Relaxed structures from a DFT study of these cases:
- bulk wurtzite GaN; stress-free
- bulk fcc Ag; stress-free
- a shorted capacitor of wurtzite GaN (0001) between Ag(111) electrodes; 8 cation planes thick, fcc Ag strained to fit the film, abrupt single-domain model

They can include metastable forms, forms that only their symmetry keeps from distorting, and reference structures, such as a clean host or a free molecule. Many lattices were held, and may come from another functional. Learned potentials proposed many of the starting structures, and made any amorphous part.

The film's bulk crystal (GaN), relaxed in r2SCAN+rVV10 with the lattice free:
{"group": "P6_3mc", "cell": {"a": 3.181, "c": 5.181}, "sites": [["Ga", "2b", "1/3", "2/3", 0.5041], ["N", "2b", "1/3", "2/3", 0.8809]]}

A periodic stack of film and electrode (45 Ag, 56 Ga and 56 N atoms), relaxed in r2SCAN+rVV10 with its third lattice vector free:
157
Lattice="-1.5906 8.2652 0 -7.9532 2.7551 0 -3.6969 -1.0139 32.9598" pbc="T T T"
N -4.727 2.762 1.944
N -1.55 2.759 1.949
N -6.319 5.515 1.942
N -3.141 5.515 1.941
N -4.723 8.268 1.948
N -7.908 2.762 1.952
N -7.91 8.271 1.958
Ga -1.544 0.922 2.573
Ga -6.316 3.68 2.569
Ga -3.139 3.68 2.568
Ga -7.91 6.434 2.568
Ga -4.73 6.432 2.57
Ga -1.549 6.433 2.57
Ga -6.317 9.19 2.566
N -1.545 0.923 4.531
N -6.317 3.677 4.528
N -3.136 3.679 4.527
N -7.908 6.431 4.528
N -4.728 6.432 4.529
N -9.501 9.186 4.529
N -6.315 9.189 4.527
Ga -7.907 2.757 5.15
Ga -1.545 2.761 5.15
Ga -7.907 8.269 5.147
Ga -4.725 2.76 5.151
Ga -6.318 5.513 5.151
Ga -3.138 5.513 5.155
Ga -4.726 8.27 5.151
N -7.908 2.755 7.109
N -4.727 2.757 7.109
N -1.547 2.756 7.109
N -6.319 5.511 7.11
N -3.137 5.511 7.112
N -7.908 8.267 7.107
N -4.726 8.267 7.109
Ga -1.544 0.92 7.732
Ga -6.318 3.674 7.732
Ga -3.137 3.673 7.735
Ga -7.911 6.43 7.729
Ga -4.729 6.43 7.732
Ga -9.498 9.183 7.733
Ga -6.316 9.185 7.729
N -1.544 0.915 9.689
N -6.317 3.669 9.689
N -3.136 3.668 9.692
N -7.908 6.426 9.688
N -4.726 6.426 9.69
N -9.498 9.18 9.69
N -6.316 9.18 9.689
Ga -4.727 2.75 10.314
Ga -7.907 2.752 10.311
Ga -9.497 5.506 10.312
Ga -6.317 5.506 10.308
Ga -3.136 5.504 10.31
Ga -7.907 8.261 10.311
Ga -4.725 8.263 10.312
N -7.909 2.75 12.27
N -4.727 2.75 12.273
N -9.497 5.505 12.271
N -6.316 5.505 12.267
N -3.135 5.504 12.27
N -7.906 8.261 12.27
N -4.726 8.26 12.271
Ga -4.725 0.913 12.895
Ga -9.498 3.669 12.894
Ga -6.32 3.669 12.892
Ga -3.134 3.668 12.894
Ga -7.905 6.424 12.891
Ga -4.726 6.421 12.891
Ga -9.498 9.178 12.891
N -4.727 0.91 14.858
N -9.496 3.67 14.858
N -6.317 3.669 14.853
N -3.136 3.669 14.858
N -7.905 6.423 14.852
N -4.726 6.424 14.853
N -9.498 9.179 14.851
Ga -7.905 2.748 15.48
Ga -4.729 2.749 15.477
Ga -9.494 5.509 15.481
Ga -6.315 5.505 15.483
Ga -3.135 5.51 15.477
Ga -7.913 8.257 15.479
Ga -4.723 8.259 15.481
N -3.122 -0.005 17.449
N -7.904 2.747 17.442
N -4.734 2.749 17.444
N -9.494 5.519 17.449
N -6.314 5.507 17.446
N -3.131 5.511 17.441
N -7.907 8.262 17.443
Ga -4.717 0.904 18.091
Ga -9.479 3.685 18.104
Ga -6.325 3.669 18.133
Ga -3.15 3.676 18.091
Ga -7.896 6.434 18.137
Ga -4.719 6.42 18.131
Ga -9.494 9.178 18.146
Ag -7.439 2.417 20.471
Ag -5.289 4.262 20.523
Ag -7.969 5.139 20.501
Ag -5.87 7.017 20.501
Ag -8.497 7.924 20.479
Ag -11.144 8.84 20.473
Ag -4.793 1.518 20.619
Ag -10.114 3.318 20.609
Ag -10.596 6.074 20.621
Ag -3.742 0.265 23.02
Ag -6.395 1.181 22.989
Ag -9.031 2.097 22.987
Ag -4.268 3.026 23.024
Ag -6.915 3.935 22.959
Ag -9.562 4.852 23.022
Ag -4.794 5.785 22.956
Ag -7.455 6.696 22.951
Ag -10.097 7.618 22.984
Ag -5.863 2.696 25.407
Ag -8.506 3.613 25.412
Ag -11.161 4.535 25.43
Ag -6.382 5.454 25.375
Ag -9.029 6.371 25.405
Ag -11.686 7.294 25.394
Ag -6.918 8.206 25.412
Ag -9.567 9.122 25.404
Ag -12.217 10.046 25.404
Ag -4.834 1.458 27.84
Ag -7.494 2.355 27.828
Ag -10.142 3.313 27.834
Ag -5.35 4.198 27.807
Ag -7.982 5.126 27.815
Ag -10.644 6.065 27.818
Ag -5.881 6.969 27.823
Ag -8.527 7.883 27.833
Ag -11.199 8.807 27.817
Ag -9.165 2.11 30.198
Ag -4.22 2.964 30.193
Ag -6.932 3.817 30.188
Ag -9.529 4.876 30.19
Ag -4.869 5.69 30.178
Ag -7.46 6.643 30.246
Ag -10.129 7.651 30.189
Ag -3.794 0.237 30.266
Ag -6.434 1.147 30.27
N -5.239 -0.09 32.292
N -10.019 2.663 32.304
N -6.835 2.66 32.292
N -11.61 5.422 32.339
N -8.424 5.422 32.287
N -5.241 5.42 32.347
N -10.013 8.171 32.347
Ga -11.603 1.737 32.946
Ga -8.422 1.747 32.937
Ga -5.241 1.75 32.943
Ga -10.018 4.497 32.935
Ga -6.836 4.506 32.934
Ga -11.605 7.256 32.948
Ga -8.429 7.255 32.942
